Relaxed point defects in LiAlTe2 (I-42d)

Each is one defect in a periodic cell, named by the atoms that it adds and removes. Nearby atoms may have rearranged, and its site needn't be the most stable one. Unless it was free, the lattice is the bulk crystal's, which may come from another functional.

One Te vacancy (Al12Li12Te23, charge +2), relaxed in r2SCAN+rVV10:
47
Lattice="-9.5285 3.1762 -5.8796 -3.1762 9.5285 5.8796 3.1762 9.5285 -5.8796" pbc="T T T"
Li -6.417 9.443 -8.943
Li -6.525 16.039 -8.697
Al -2.828 12.18 -8.36
Te -7.911 14.147 -7.392
Te -8.063 7.88 -7.329
Te -4.879 11.105 -7.342
Al -6.009 6.825 -6.31
Al -6.381 19 -5.881
Li -3.172 9.489 -5.792
Al -6.351 12.734 -5.845
Li -3.194 15.912 -5.847
Te 1.441 7.914 -4.394
Te -7.846 11.146 -4.415
Te -1.461 11.131 -4.412
Te -4.803 14.258 -4.416
Te -7.829 17.401 -4.429
Te -4.88 7.898 -4.304
Li -9.583 12.694 -2.983
Al -6.282 15.858 -2.993
Li -3.129 6.256 -2.94
Al -0.03 9.508 -2.943
Al -6.388 9.593 -2.927
Li -3.143 12.682 -2.909
Li -3.145 19.034 -2.915
Te -1.579 1.741 -1.454
Te -7.924 8.045 -1.48
Te -1.658 8.062 -1.503
Te -4.796 11.045 -1.463
Te -7.96 14.409 -1.531
Te -1.578 14.418 -1.481
Te -4.792 17.365 -1.464
Te -4.792 4.63 -1.424
Te -11.088 11.028 -1.439
Li 0.002 12.682 -0.072
Li -0.198 18.9 -0.138
Li -0.057 6.485 0.008
Al -3.213 9.545 -0.012
Li -6.336 12.767 0
Al -3.185 15.871 -0.025
Al -3.128 3.204 0.068
Te -8.022 11.101 1.418
Te -1.675 11.109 1.422
Te -1.679 4.85 1.462
Te -4.665 7.954 1.469
Te -4.646 14.278 1.453
Al -3.173 12.658 2.863
Al -3.187 6.397 2.955

One Te vacancy (Al12Li12Te23, charge -2), relaxed in r2SCAN+rVV10:
47
Lattice="-9.5285 3.1762 -5.8796 -3.1762 9.5285 5.8796 3.1762 9.5285 -5.8796" pbc="T T T"
Li -6.28 9.65 -8.892
Al -3.722 12.935 -8.932
Te -7.958 8.02 -7.541
Te -7.765 14.146 -7.434
Te -4.722 11.077 -7.15
Li -9.441 15.831 -5.968
Li -3.121 15.808 -5.868
Al -7.008 6.108 -5.794
Al -6.351 12.574 -5.834
Li -3.222 9.324 -5.698
Li -8.831 3.714 -5.552
Te -5.128 7.754 -4.452
Te 1.569 8.066 -4.547
Te -1.434 11.099 -4.412
Te -4.914 14.255 -4.369
Te -7.825 17.44 -4.423
Te -7.91 11.089 -4.339
Li -8.924 5.918 -3.27
Li -3.302 6.34 -2.964
Al -6.372 9.443 -2.953
Al 0.078 9.528 -2.968
Li -3.174 12.669 -2.949
Li -9.545 12.758 -2.903
Al -6.419 15.832 -2.88
Te -4.803 4.566 -1.508
Te -7.951 7.967 -1.467
Te -1.588 8.067 -1.526
Te -4.814 10.981 -1.473
Te -1.563 14.411 -1.494
Te -4.754 17.378 -1.511
Te -1.433 1.741 -1.4
Te -11.098 11.041 -1.383
Te -8.083 14.485 -1.399
Al -3.154 3.21 -0.026
Li -0.036 6.326 -0.032
Al -9.474 9.51 0.032
Al -3.161 9.548 -0.026
Li -6.525 12.681 -0.045
Al -3.139 15.934 -0.031
Te -1.706 11.169 1.433
Te -4.702 14.336 1.357
Te -4.593 7.935 1.478
Te -1.611 4.681 1.555
Te -8.199 11.182 1.551
Li -6.328 9.652 2.943
Al -3.196 12.838 2.892
Al -3.088 6.361 2.962

One Te vacancy (Al12Li12Te23, charge +1, atomic moments summing to 0.4 μB), relaxed in r2SCAN+rVV10:
47
Lattice="-9.5285 3.1762 -5.8796 -3.1762 9.5285 5.8796 3.1762 9.5285 -5.8796" pbc="T T T"
Li -6.524 9.371 -8.871
Li -6.471 16.042 -8.726
Al -2.858 12.16 -8.347
Te -7.879 14.148 -7.404
Te -4.888 11.051 -7.316
Te -8.105 7.805 -7.218
Al -5.572 7.306 -6.771
Al -6.422 18.98 -5.864
Al -6.337 12.714 -5.841
Al 0.032 12.705 -5.821
Li -3.258 9.352 -5.693
Te -4.78 14.266 -4.451
Te 1.459 7.925 -4.41
Te -1.484 11.105 -4.415
Te -7.835 11.154 -4.389
Te -7.847 17.389 -4.382
Te -5.007 7.781 -4.235
Li -9.557 12.722 -2.952
Al -6.319 15.769 -2.963
Li -3.124 6.313 -2.945
Al -0.015 9.513 -2.946
Al -6.349 9.577 -2.931
Li -3.159 12.679 -2.914
Al -0.022 15.908 -2.931
Li -3.185 19.014 -2.936
Te -1.616 1.733 -1.498
Te -7.933 8.073 -1.456
Te -1.628 8.081 -1.473
Te -11.105 11.012 -1.451
Te -7.97 14.396 -1.486
Te -1.585 14.408 -1.472
Te -4.813 17.339 -1.475
Te -4.786 4.609 -1.444
Te -4.802 11.063 -1.435
Li -0.192 18.937 -0.167
Li 0.014 12.669 -0.06
Li -6.355 6.386 -0.01
Li -0.021 6.476 0.009
Al -3.2 9.572 -0.003
Li -6.358 12.783 0.01
Al -3.195 15.882 -0.025
Te -8.061 11.102 1.416
Te -1.692 4.833 1.454
Te -4.659 7.952 1.456
Te -1.681 11.127 1.456
Te -4.657 14.294 1.451
Al -3.16 12.719 2.9

One Te vacancy (Al12Li12Te23, charge -1, atomic moments summing to 0.4 μB), relaxed in r2SCAN+rVV10:
47
Lattice="-9.5285 3.1762 -5.8796 -3.1762 9.5285 5.8796 3.1762 9.5285 -5.8796" pbc="T T T"
Li -6.347 9.537 -8.738
Te -7.841 14.221 -7.46
Te -4.727 11.296 -7.386
Te -7.907 7.788 -7.312
Li -3.28 9.481 -5.891
Al -6.345 12.68 -5.912
Li -9.487 15.863 -5.926
Al -6.323 19.024 -5.848
Li -9.229 3.368 -5.641
Al -6.719 5.978 -5.571
Te -1.486 11.106 -4.463
Te -5.002 7.818 -4.443
Te 1.53 7.97 -4.432
Te -7.837 11.105 -4.425
Te -4.923 14.299 -4.39
Te -7.847 17.45 -4.383
Al -6.597 3.478 -3.237
Li -9.285 6.241 -3.211
Li -3.189 6.394 -2.957
Al -6.336 9.487 -2.972
Al 0.028 9.56 -2.982
Li -3.186 12.704 -2.985
Li -9.498 12.694 -2.924
Al -6.435 15.828 -2.86
Li -3.173 19.101 -2.893
Te -4.769 4.648 -1.556
Te -7.949 8.009 -1.505
Te -1.556 8.085 -1.494
Te -4.763 10.993 -1.491
Te -1.584 14.407 -1.487
Te -4.781 17.341 -1.46
Te -1.488 1.698 -1.382
Te -11.102 11.02 -1.408
Te -8.022 14.373 -1.359
Li 0.01 6.325 -0.056
Al -3.194 3.205 -0.048
Li -6.327 6.313 -0.017
Al -3.154 9.547 -0.009
Li -6.382 12.658 -0.004
Al -3.16 15.892 0.005
Te -1.688 4.757 1.478
Te -4.638 7.956 1.47
Te -8.11 11.139 1.505
Te -1.677 11.127 1.471
Te -4.647 14.289 1.457
Al -3.153 6.378 2.957
Al -3.145 12.75 2.964

One Al vacancy (Al11Li12Te24, charge -3), loosely relaxed in r2SCAN+rVV10:
47
Lattice="-9.5285 3.1762 -5.8796 -3.1762 9.5285 5.8796 3.1762 9.5285 -5.8796" pbc="T T T"
Li -6.351 12.688 -11.707
Al -3.187 12.572 -8.802
Li -6.238 9.645 -8.727
Li -6.455 15.745 -8.727
Te -7.95 7.85 -7.343
Te -4.795 11.387 -7.308
Te -7.961 14.1 -7.248
Li -3.332 9.61 -5.986
Al -6.347 6.341 -5.884
Al -0.049 12.724 -5.877
Li -9.454 15.856 -5.938
Al -6.327 19.002 -5.875
Li -9.495 9.617 -5.788
Li -3.223 15.748 -5.761
Te -7.719 11.104 -4.485
Te -1.554 11.127 -4.465
Te -4.989 14.248 -4.458
Te -7.795 4.746 -4.408
Te -4.894 7.925 -4.396
Te -7.818 17.497 -4.359
Te 1.449 7.976 -4.34
Li -3.169 6.362 -2.971
Al -6.504 9.512 -2.99
Li -9.402 12.585 -3.032
Li -3.276 12.802 -3.019
Al -6.217 15.861 -2.997
Al -0.003 9.7 -2.878
Al 0.014 15.867 -2.921
Li -3.193 19.048 -2.939
Te -1.589 1.707 -1.455
Te -4.741 4.655 -1.532
Te -1.604 8.066 -1.496
Te -4.775 10.95 -1.514
Te -11.096 10.997 -1.458
Te -7.944 14.45 -1.522
Te -7.938 7.948 -1.424
Te -1.598 14.419 -1.444
Te -4.784 17.415 -1.398
Li -6.333 12.725 -0.125
Al -3.19 9.524 -0.021
Al -3.156 15.948 0.019
Te -7.979 11.118 1.383
Te -4.635 14.279 1.441
Te -1.696 4.752 1.474
Te -4.647 7.92 1.481
Te -1.695 11.099 1.479
Al -3.155 12.703 2.943

One Al vacancy (Al11Li12Te24, charge -2, atomic moments summing to 0.6 μB), relaxed in r2SCAN+rVV10:
47
Lattice="-9.5285 3.1762 -5.8796 -3.1762 9.5285 5.8796 3.1762 9.5285 -5.8796" pbc="T T T"
Li -6.341 12.695 -11.723
Li -6.268 9.632 -8.754
Al -3.173 12.618 -8.82
Li -6.379 15.733 -8.723
Te -7.951 7.861 -7.357
Te -4.885 11.478 -7.34
Te -7.9 13.994 -7.271
Li -3.338 9.662 -5.985
Al -6.346 6.372 -5.892
Al -0.017 12.72 -5.875
Li -9.441 15.814 -5.885
Al -6.325 19.018 -5.878
Li -9.505 9.577 -5.801
Li -3.229 15.749 -5.766
Te -7.785 11.148 -4.462
Te -5.027 14.242 -4.459
Te -7.784 4.763 -4.424
Te 1.46 7.942 -4.387
Te -4.89 7.972 -4.42
Te -1.52 11.138 -4.427
Te -7.81 17.493 -4.37
Li -3.189 6.36 -2.986
Al -6.456 9.564 -2.993
Li -9.448 12.632 -2.982
Li -3.264 12.815 -3.015
Al -6.244 15.86 -2.974
Al -0.009 9.583 -2.916
Al 0.018 15.86 -2.916
Li -3.176 19.038 -2.938
Te -1.581 1.702 -1.459
Te -4.741 4.659 -1.503
Te -1.614 8.031 -1.486
Te -11.1 10.996 -1.454
Te -4.757 10.976 -1.506
Te -7.95 14.451 -1.5
Te -7.921 7.995 -1.447
Te -1.584 14.392 -1.443
Te -4.789 17.419 -1.407
Li -6.344 12.721 -0.101
Al -3.192 9.513 -0.015
Al -3.175 15.914 -0.003
Te -7.987 11.112 1.414
Te -4.651 14.278 1.443
Te -1.676 4.721 1.514
Te -4.646 7.903 1.477
Te -1.699 11.09 1.481
Al -3.162 12.708 2.937

One interstitial Te atom (Al12Li12Te25, charge -2), loosely relaxed in r2SCAN+rVV10:
49
Lattice="-9.5285 3.1762 -5.8796 -3.1762 9.5285 5.8796 3.1762 9.5285 -5.8796" pbc="T T T"
Al -3.065 12.445 -8.917
Li -7.334 9.865 -7.776
Te -4.767 11.127 -7.411
Te -7.871 14.408 -7.42
Te -8.519 7.509 -6.248
Li -3.042 9.435 -6.06
Al -6.242 12.849 -6.058
Al -6.283 6.305 -5.856
Al -0.068 12.651 -5.936
Li -9.512 15.959 -5.664
Te -7.718 11.243 -4.575
Te -7.633 4.52 -4.452
Te -4.718 7.921 -4.512
Te -4.742 14.284 -4.479
Te -7.357 17.582 -4.518
Te -1.617 11.164 -4.443
Te 1.486 8.225 -4.288
Te -10.635 17.445 -3.673
Li -9.402 6.456 -3.568
Al -6.255 9.548 -3.175
Li -9.577 12.718 -3.085
Al -6.07 15.994 -2.963
Li -3.185 6.326 -2.918
Al -0.041 9.753 -2.925
Li -3.23 12.695 -2.944
Al -0.215 15.904 -2.922
Li -3.259 18.965 -2.893
Te -7.887 8.039 -1.837
Te -7.988 14.57 -1.746
Te -4.81 4.548 -1.572
Te -11.115 10.969 -1.576
Te -4.803 10.976 -1.553
Te -1.651 1.644 -1.498
Te -1.591 8.093 -1.548
Te -1.645 14.31 -1.52
Te -4.509 17.173 -1.272
Li -6.4 12.868 -0.264
Li -6.425 6.312 -0.245
Al -9.285 9.56 -0.237
Al -3.319 9.394 -0.046
Li -0.27 6.628 0.302
Al -2.811 15.563 0.51
Te -7.802 11.107 1.281
Te -4.874 7.856 1.383
Te -1.916 10.927 1.416
Te -1.978 4.84 1.455
Te -4.84 14.209 1.51
Al -3.126 12.82 3.02
Li -3.147 9.536 5.805

One interstitial Te atom (Al12Li12Te25, charge -1, atomic moments summing to 0.6 μB), loosely relaxed in r2SCAN+rVV10:
49
Lattice="-9.5285 3.1762 -5.8796 -3.1762 9.5285 5.8796 3.1762 9.5285 -5.8796" pbc="T T T"
Li -7.303 10.079 -7.874
Te -4.738 11.151 -7.419
Te -7.9 14.324 -7.317
Te -8.518 7.587 -6.54
Li -3.03 9.465 -6.035
Al -0.066 12.643 -5.952
Al -6.201 12.805 -5.988
Al -6.334 6.322 -5.878
Li -9.402 15.864 -5.55
Te -4.752 7.922 -4.557
Te -7.715 11.193 -4.566
Te -7.728 4.604 -4.456
Te -7.39 17.604 -4.498
Te -1.62 11.197 -4.411
Te -4.732 14.271 -4.404
Te 1.48 8.276 -4.35
Te -10.65 17.456 -3.596
Li -9.52 6.301 -3.194
Al -6.259 9.517 -3.155
Al -6.271 3.001 -3.055
Li -9.546 12.71 -3.115
Li -3.211 6.319 -2.973
Al -6.116 15.982 -2.956
Li -3.259 18.959 -2.976
Al -0.062 9.741 -2.921
Al -0.108 15.866 -2.91
Li -3.153 12.746 -2.801
Te -7.873 8.017 -1.781
Te -8.037 14.572 -1.75
Te -1.685 1.627 -1.556
Te -4.804 4.582 -1.565
Te -1.597 8.051 -1.576
Te -11.058 10.985 -1.596
Te -4.795 10.947 -1.549
Te -1.489 14.331 -1.352
Te -4.516 17.205 -1.315
Li -6.43 12.841 -0.327
Li -6.421 6.297 -0.186
Al -9.285 9.568 -0.225
Al -3.315 9.356 -0.071
Li -0.283 6.62 0.3
Al -2.912 15.695 0.431
Te -7.84 11.156 1.279
Te -4.805 7.801 1.41
Te -1.897 10.911 1.375
Te -4.856 14.221 1.413
Te -1.877 4.738 1.481
Al -3.222 12.729 2.857
Li -3.134 9.555 5.72

Te in place of one Li atom (Al12Li11Te25, charge +1), relaxed in r2SCAN+rVV10:
48
Lattice="-9.5285 3.1762 -5.8796 -3.1762 9.5285 5.8796 3.1762 9.5285 -5.8796" pbc="T T T"
Li -6.218 9.469 -8.745
Te -4.761 11.274 -7.36
Te -7.903 14.226 -7.354
Te -7.925 7.855 -7.33
Li -9.529 9.535 -5.874
Li -3.2 9.552 -5.934
Al -6.357 12.704 -5.866
Li -3.227 15.892 -5.853
Al -6.312 6.384 -5.835
Al -0.11 12.819 -5.849
Al -6.281 18.969 -5.798
Te -7.793 4.757 -4.503
Te -4.832 8 -4.417
Te -7.839 11.116 -4.4
Te -1.494 11.106 -4.449
Te -4.866 14.276 -4.391
Te -7.839 17.416 -4.413
Te 1.288 7.712 -4.226
Al -6.373 3.236 -2.972
Li -9.444 6.291 -3.003
Li -3.174 6.378 -2.965
Al -0.002 15.8 -3
Li -3.181 18.926 -3.036
Al -6.331 9.541 -2.935
Al -0.036 9.64 -2.872
Li -3.179 12.685 -2.944
Li -9.451 12.781 -2.929
Al -6.349 15.849 -2.931
Te -1.9 1.932 -1.746
Te -10.962 10.85 -1.592
Te -4.82 4.75 -1.487
Te -7.932 8.03 -1.5
Te -1.569 8.063 -1.475
Te -4.757 11.02 -1.454
Te -1.577 14.377 -1.468
Te -4.778 17.374 -1.49
Te -7.914 14.421 -1.424
Te -0.671 18.561 -0.538
Al -3.29 15.782 -0.083
Al -3.166 9.538 -0.012
Li -6.4 12.641 -0.008
Li -0.012 12.674 0.007
Te -4.604 7.895 1.418
Te -4.711 14.236 1.449
Te -1.657 4.707 1.454
Te -8.065 11.097 1.499
Te -1.686 11.092 1.507
Al -3.109 12.765 2.905

Te in place of one Li atom (Al12Li11Te25, charge -1), loosely relaxed in r2SCAN+rVV10:
48
Lattice="-9.5285 3.1762 -5.8796 -3.1762 9.5285 5.8796 3.1762 9.5285 -5.8796" pbc="T T T"
Li -6.43 9.593 -8.85
Te -7.972 7.844 -7.362
Te -4.791 11.25 -7.391
Te -7.97 14.251 -7.359
Al -6.429 6.336 -5.855
Li -3.202 9.575 -5.916
Al -6.371 12.731 -5.936
Al -0.128 12.773 -5.893
Li -9.509 15.985 -5.909
Li -3.121 15.673 -5.816
Al -5.945 18.739 -5.569
Te -7.927 4.748 -4.462
Te -4.895 7.976 -4.49
Te -7.856 11.151 -4.494
Te 1.402 8.055 -4.36
Te -1.574 11.161 -4.393
Te -4.921 14.266 -4.364
Te -7.785 17.427 -4.279
Li -9.663 6.445 -3.089
Al -6.43 3.2 -3.02
Li -3.225 6.429 -2.955
Al -6.392 9.521 -2.996
Al -0.084 9.578 -2.903
Li -9.777 12.711 -2.937
Li -3.155 12.785 -2.871
Al -6.401 15.778 -2.812
Li -3.129 19.037 -2.713
Te -10.156 10.131 -1.801
Te -4.819 4.669 -1.583
Te -7.736 7.79 -1.5
Te -4.856 11.074 -1.547
Te -1.684 8.113 -1.437
Te -8.055 14.308 -1.427
Te -1.598 14.538 -1.409
Te -4.82 17.301 -1.386
Te -1.599 1.759 -1.311
Li -0.102 6.338 -0.014
Al -3.318 9.601 -0.03
Li -6.406 12.68 0.031
Al -3.203 15.91 0.142
Te -4.912 8.03 1.321
Te -1.791 11.227 1.353
Te -1.973 4.921 1.453
Te -4.734 14.293 1.521
Te -7.927 11.082 1.655
Al -3.378 6.704 3.013
Al -3.251 12.699 2.978
Te -2.651 8.752 4.51

Te in place of one Al atom (Al11Li12Te25, charge +3), relaxed in r2SCAN+rVV10:
48
Lattice="-9.5285 3.1762 -5.8796 -3.1762 9.5285 5.8796 3.1762 9.5285 -5.8796" pbc="T T T"
Li -6.469 9.555 -8.859
Te -7.864 14.315 -7.634
Te -4.676 11.251 -7.497
Te -8.006 7.955 -7.34
Li -3.209 9.422 -5.89
Te -6.51 12.599 -5.864
Al -6.43 6.523 -5.843
Al -6.242 18.821 -5.68
Li -2.94 15.657 -5.644
Te -7.863 4.746 -4.567
Te 1.618 7.968 -4.633
Te -1.473 11.036 -4.535
Te -7.975 17.422 -4.362
Te -5.115 8.212 -4.347
Te -4.908 14.243 -4.213
Te -8.604 10.903 -3.598
Al 0.062 9.457 -3.145
Al -6.301 3.353 -3.045
Li -9.23 6.437 -3.011
Li -3.223 6.595 -3.029
Li -3.151 12.437 -2.897
Al -6.47 15.943 -2.828
Li -9.773 13.257 -2.592
Al -6.546 9.45 -2.549
Te -1.547 1.692 -1.678
Te -10.741 10.667 -1.713
Te -1.631 14.396 -1.61
Te -4.708 17.405 -1.598
Te -4.677 4.712 -1.548
Te -1.46 8.109 -1.507
Te -4.866 11.018 -1.318
Te -7.898 14.527 -1.221
Te -7.83 7.726 -1.106
Al -3.176 3.047 -0.182
Li -0.013 12.724 -0.15
Al -3.163 15.909 -0.097
Al -3.071 9.58 -0.047
Li -0.155 6.276 0.077
Li -6.345 12.737 0.199
Te -1.681 4.465 1.44
Te -4.453 7.918 1.432
Te -1.671 11.265 1.395
Te -4.663 14.466 1.45
Te -8.102 11.066 1.56
Al -3.13 6.153 2.749
Li -6.241 9.475 2.792
Al -3.184 12.852 2.853
Li -3.104 9.57 5.591

Li in place of one Te atom (Al12Li13Te23, charge +3), relaxed in r2SCAN+rVV10:
48
Lattice="-9.5285 3.1762 -5.8796 -3.1762 9.5285 5.8796 3.1762 9.5285 -5.8796" pbc="T T T"
Li -6.344 9.409 -8.995
Al -2.726 12.145 -8.391
Te -7.764 14.178 -7.508
Te -8.008 7.841 -7.398
Te -4.787 11.066 -7.401
Li -7.84 17.088 -7.431
Al -5.957 6.768 -6.396
Al -6.245 12.71 -5.91
Li -3.12 9.404 -5.827
Al 0.068 12.677 -5.838
Te -7.78 11.116 -4.53
Te -4.696 14.203 -4.456
Te -7.73 17.367 -4.506
Te -4.857 7.802 -4.357
Te 1.511 7.889 -4.417
Te -1.444 11.091 -4.442
Li -9.274 6.189 -3.3
Li -9.492 12.611 -3.053
Li -3.019 6.235 -3.008
Al -6.359 9.536 -3.034
Al 0.033 9.507 -2.996
Al -6.181 15.799 -3.049
Li -3.079 12.636 -2.887
Te -7.947 7.983 -1.589
Te -7.912 14.37 -1.642
Te -1.531 1.712 -1.461
Te -4.699 4.614 -1.479
Te -1.571 8.045 -1.545
Te -10.999 10.952 -1.509
Te -4.787 10.967 -1.533
Te -1.425 14.354 -1.485
Te -4.701 17.299 -1.505
Li -0.215 18.753 -0.308
Li -6.355 6.324 -0.084
Al -3.197 9.481 -0.089
Li -6.277 12.763 -0.124
Li -0.009 6.429 -0.044
Al -9.417 9.5 0.009
Li -0.028 12.45 0.043
Al -3.09 15.821 -0.044
Te -4.663 7.887 1.383
Te -7.878 11.094 1.386
Te -4.584 14.218 1.371
Te -1.605 4.768 1.455
Te -1.705 10.97 1.457
Al -3.149 12.621 2.834
Al -3.16 6.391 2.853
Li -6.245 9.457 2.951

Li in place of one Te atom (Al12Li13Te23, charge -1), relaxed in r2SCAN+rVV10:
48
Lattice="-9.5285 3.1762 -5.8796 -3.1762 9.5285 5.8796 3.1762 9.5285 -5.8796" pbc="T T T"
Li -6.248 9.577 -8.997
Al -3.57 12.899 -8.882
Te -7.904 7.943 -7.631
Li -7.335 16.781 -7.593
Te -7.721 14.055 -7.504
Te -4.669 10.995 -7.239
Al -6.952 6.002 -5.96
Al -6.27 12.507 -5.897
Li -3.042 15.735 -5.88
Li -3.2 9.246 -5.74
Li -8.889 3.653 -5.637
Te 1.592 8.017 -4.609
Te -7.76 17.371 -4.587
Te -5.129 7.648 -4.503
Te -1.409 11.06 -4.458
Te -7.866 11.04 -4.433
Te -4.844 14.191 -4.446
Li -8.165 5.722 -3.384
Al -6.315 9.417 -3.066
Li -3.242 6.287 -3.031
Al 0.082 9.466 -3.045
Li -3.111 12.644 -2.989
Li -9.495 12.69 -2.988
Al -6.356 15.773 -2.981
Te -1.556 8.007 -1.583
Te -4.767 10.938 -1.571
Te -4.725 17.316 -1.58
Te -4.685 4.538 -1.49
Te -8.026 14.419 -1.523
Te -1.485 14.379 -1.542
Te -1.392 1.703 -1.424
Te -7.846 7.991 -1.442
Te -11.047 11.028 -1.431
Li 0.046 6.282 -0.134
Al -3.15 9.489 -0.108
Li 0.003 12.481 -0.079
Li -6.457 12.651 -0.141
Al -3.108 15.875 -0.09
Al -3.08 3.153 -0.014
Al -9.393 9.58 0.034
Te -4.673 14.275 1.283
Te -4.616 7.95 1.437
Te -1.721 11.064 1.412
Te -1.573 4.738 1.531
Te -8.109 11.213 1.544
Al -3.183 12.782 2.831
Al -3.1 6.408 2.895
Li -6.306 9.63 2.951

Al in place of one Te atom (Al13Li12Te23, charge +1), relaxed in r2SCAN+rVV10:
48
Lattice="-9.5285 3.1762 -5.8796 -3.1762 9.5285 5.8796 3.1762 9.5285 -5.8796" pbc="T T T"
Li -6.286 9.484 -8.81
Li -6.586 16.076 -8.577
Al -3.425 12.569 -8.504
Te -7.958 7.831 -7.436
Te -7.874 14.093 -7.304
Te -4.784 10.946 -7.052
Al -6.398 6.174 -6.173
Li -9.453 15.893 -5.889
Al -6.326 12.626 -5.774
Al -0.037 12.79 -5.778
Li -3.135 9.304 -5.602
Al -7.104 4.028 -4.887
Te -4.755 14.273 -4.459
Te -7.743 17.534 -4.458
Te -5.05 7.665 -4.426
Te -7.887 11.055 -4.399
Te 1.439 7.866 -4.283
Te -1.443 11.122 -4.339
Li -9.499 12.799 -3.088
Al -6.177 15.961 -3.067
Li -3.233 6.26 -2.953
Al -6.368 9.442 -3.021
Al -0.02 9.511 -2.868
Li -3.103 12.751 -2.882
Te -7.803 14.451 -1.742
Te -4.766 10.954 -1.597
Te -1.661 8.01 -1.488
Te -4.704 17.45 -1.482
Te -1.568 1.858 -1.395
Te -4.838 4.614 -1.433
Te -7.922 8.072 -1.425
Te -11.009 11.236 -1.376
Te -1.508 14.497 -1.415
Li -0.508 18.754 -0.29
Li -6.321 12.728 -0.224
Li -0.004 6.346 -0.076
Li -6.276 6.409 0.03
Al -3.206 9.547 -0.042
Al -9.451 9.617 0.02
Al -3.199 15.901 0.008
Te -1.729 11.167 1.387
Te -8.098 11.374 1.428
Te -4.733 14.279 1.37
Te -1.713 4.905 1.527
Te -4.694 8.08 1.545
Al -3.207 12.755 2.847
Al -3.186 6.528 3.002
Li -6.373 9.749 2.982

Al in place of one Te atom (Al13Li12Te23, charge +3), relaxed in r2SCAN+rVV10:
48
Lattice="-9.5285 3.1762 -5.8796 -3.1762 9.5285 5.8796 3.1762 9.5285 -5.8796" pbc="T T T"
Li -6.434 9.371 -8.797
Li -6.525 16.025 -8.756
Al -2.911 12.337 -8.272
Te -8.042 7.765 -7.272
Te -4.891 11.14 -7.315
Te -7.911 14.207 -7.349
Al -6.391 6.298 -5.957
Al -6.41 18.972 -5.87
Al -6.37 12.761 -5.819
Al -0.012 12.797 -5.764
Li -3.233 15.946 -5.835
Li -3.275 9.476 -5.701
Te -7.837 11.086 -4.467
Te -1.483 11.156 -4.381
Te -4.763 14.243 -4.385
Te -7.828 17.433 -4.368
Te -4.995 7.764 -4.333
Te 1.451 7.906 -4.268
Li -9.528 12.696 -3.145
Li -3.126 6.343 -2.952
Al -6.386 9.525 -2.97
Al -6.174 15.925 -3.027
Al -0.03 9.563 -2.893
Li -3.08 12.73 -2.822
Li -3.143 19.051 -2.8
Te -7.939 14.421 -1.627
Te -7.975 8.069 -1.469
Te -1.649 8.087 -1.482
Te -4.791 11.008 -1.54
Te -1.669 1.81 -1.438
Te -4.79 4.743 -1.412
Te -1.527 14.526 -1.386
Te -4.821 17.428 -1.397
Te -11.059 11.166 -1.348
Li -6.213 12.821 -0.153
Li -0.036 6.433 -0.076
Li -0.379 18.956 -0.082
Al -3.207 9.583 -0.036
Li 0.001 12.696 -0.014
Al -3.195 15.945 0.052
Al -9.749 13.169 0.163
Te -1.731 11.145 1.446
Te -8.116 11.285 1.372
Te -1.706 4.937 1.492
Te -4.732 8.06 1.465
Te -4.673 14.309 1.452
Al -3.305 6.456 2.886
Al -3.217 12.705 2.904

Al in place of one Te atom (Al13Li12Te23, charge -1), relaxed in r2SCAN+rVV10:
48
Lattice="-9.5285 3.1762 -5.8796 -3.1762 9.5285 5.8796 3.1762 9.5285 -5.8796" pbc="T T T"
Li -6.31 9.522 -8.729
Al -3.652 13.095 -8.469
Te -7.829 14.126 -7.358
Te -7.902 7.805 -7.288
Te -4.75 11.118 -7.104
Li -9.462 15.879 -5.949
Al -6.366 6.175 -5.754
Li -3.092 9.419 -5.779
Li -9.5 9.481 -5.826
Al -6.376 12.623 -5.76
Al -7.628 4.083 -4.935
Te -4.82 14.302 -4.453
Te -4.884 7.94 -4.353
Te 1.511 7.865 -4.398
Te -1.406 11.056 -4.378
Te -7.826 17.515 -4.437
Te -7.901 11.129 -4.265
Li -9.152 5.994 -3.03
Li -3.184 12.654 -2.978
Al -6.258 15.96 -3.018
Li -3.201 6.351 -2.9
Al -6.338 9.526 -2.889
Al 0.071 9.475 -2.915
Li -9.52 12.822 -2.794
Te -1.654 1.696 -1.651
Te -11.238 10.994 -1.605
Te -4.658 17.467 -1.573
Te -1.604 14.368 -1.514
Te -7.79 14.533 -1.521
Te -4.709 4.634 -1.379
Te -1.544 8.034 -1.428
Te -7.967 8.093 -1.416
Te -4.767 11.024 -1.399
Li -0.252 18.92 -0.215
Al -9.633 9.644 -0.051
Al -3.169 15.902 -0.055
Al -3.122 3.12 -0.001
Li -6.298 6.382 -0.039
Al -3.123 9.543 0.019
Li -6.393 12.762 0.004
Te -8.535 11.6 1.339
Te -4.624 7.944 1.446
Te -4.649 14.333 1.444
Te -1.589 4.607 1.524
Te -1.643 11.161 1.467
Li -6.534 9.77 2.606
Al -3.168 6.24 2.837
Al -3.132 12.769 2.935

Al in place of one Te atom (Al13Li12Te23, charge -3), relaxed in r2SCAN+rVV10:
48
Lattice="-9.5285 3.1762 -5.8796 -3.1762 9.5285 5.8796 3.1762 9.5285 -5.8796" pbc="T T T"
Li -6.255 9.517 -8.814
Te -7.895 7.884 -7.382
Te -4.692 11.185 -7.332
Te -7.918 14.155 -7.279
Li -9.471 9.496 -5.854
Li -3.162 9.509 -5.859
Al -6.272 12.627 -5.893
Li -9.512 15.897 -5.877
Al -6.637 6.142 -5.607
Al -8.226 4.593 -4.56
Te -4.767 14.269 -4.463
Te -7.758 17.455 -4.46
Te -4.882 7.942 -4.433
Te 1.465 7.872 -4.372
Te -1.4 11.095 -4.424
Te -7.814 11.156 -4.34
Al -6.562 3.367 -3.236
Li -9.489 6.281 -2.988
Al -6.307 9.499 -2.951
Al -6.286 15.836 -2.968
Li -3.232 6.354 -2.924
Al 0.049 9.524 -2.915
Li -3.112 12.684 -2.949
Li -9.484 12.809 -2.796
Te -1.617 1.688 -1.617
Te -4.765 4.573 -1.542
Te -7.969 8.066 -1.511
Te -1.564 14.44 -1.46
Te -4.7 17.379 -1.505
Te -1.568 8.055 -1.445
Te -4.749 11.019 -1.442
Te -7.907 14.542 -1.438
Te -11.15 11.151 -1.349
Li -6.299 6.315 -0.154
Al -3.129 3.199 -0.079
Li -0.291 18.996 -0.089
Al -3.154 9.544 0.025
Al -9.475 9.608 0.006
Li -6.483 12.691 -0.026
Al -3.213 15.863 0.017
Te -4.585 7.869 1.433
Te -4.705 14.257 1.441
Te -1.654 4.726 1.494
Te -8.007 11.059 1.545
Te -1.677 11.141 1.489
Li -6.286 9.452 2.834
Al -3.03 6.365 2.979
Al -3.142 12.778 2.966
